Relaxed structures: Cu9Ga4 with Ni on 11 of 36 Cu sites and Pb on 6 of 16 Ga sites

The cell and atoms relaxed within their starting symmetry. The learned potential PET-MAD chose the sites of any additives.

The crystal (Cu25Ga10Ni11Pb6), relaxed in r2SCAN:
52
Lattice="8.8338 0.003 -0.0032 0.003 8.925 -0.0107 -0.0032 -0.0106 8.8226" pbc="T T T"
Ni 5.753 0.011 0.018
Ni 3.238 8.922 -0.01
Cu 3.305 2.652 0.119
Ni 8.598 5.907 0.294
Cu 5.804 6.35 0.252
Pb 1.204 1.32 1.19
Ga 7.606 7.834 1.213
Cu 4.465 4.473 1.289
Cu 7.321 1.438 1.47
Cu 1.528 7.432 1.55
Pb 1.685 4.696 1.641
Pb 7.199 4.129 1.673
Ga 4.671 1.502 1.795
Ga 4.15 7.464 1.797
Ni 6.014 8.682 2.739
Ni 2.828 0.217 2.876
Ni 2.905 2.813 2.91
Cu 5.907 6.096 2.92
Cu 8.577 6.32 3.011
Ni 8.781 8.878 3.12
Cu 0.135 2.606 3.307
Cu 5.279 3.517 3.51
Cu 3.549 5.389 3.517
Ga 1.768 7.424 4.102
Ga 7.039 1.417 4.164
Cu 4.446 1.275 4.397
Cu 7.539 4.448 4.401
Cu 1.316 4.457 4.414
Cu 4.453 7.649 4.414
Ga 7.041 7.521 4.632
Ga 1.826 1.537 4.703
Cu 3.532 3.518 5.264
Cu 5.312 5.394 5.278
Cu 0.122 6.298 5.517
Ni 8.813 0.042 5.665
Cu 8.578 2.588 5.801
Cu 5.891 2.83 5.88
Cu 2.963 6.08 5.857
Ni 2.797 8.669 5.945
Ni 6.019 0.256 6.05
Ga 4.141 1.444 7.008
Pb 7.188 4.785 7.14
Ga 4.689 7.479 7.055
Pb 1.66 4.213 7.211
Cu 1.521 1.481 7.273
Cu 7.299 7.476 7.325
Cu 4.454 4.434 7.503
Ga 7.605 1.064 7.592
Pb 1.165 7.63 7.658
Ni 8.563 2.991 8.513
Cu 5.806 2.559 8.553
Cu 3.295 6.264 8.679
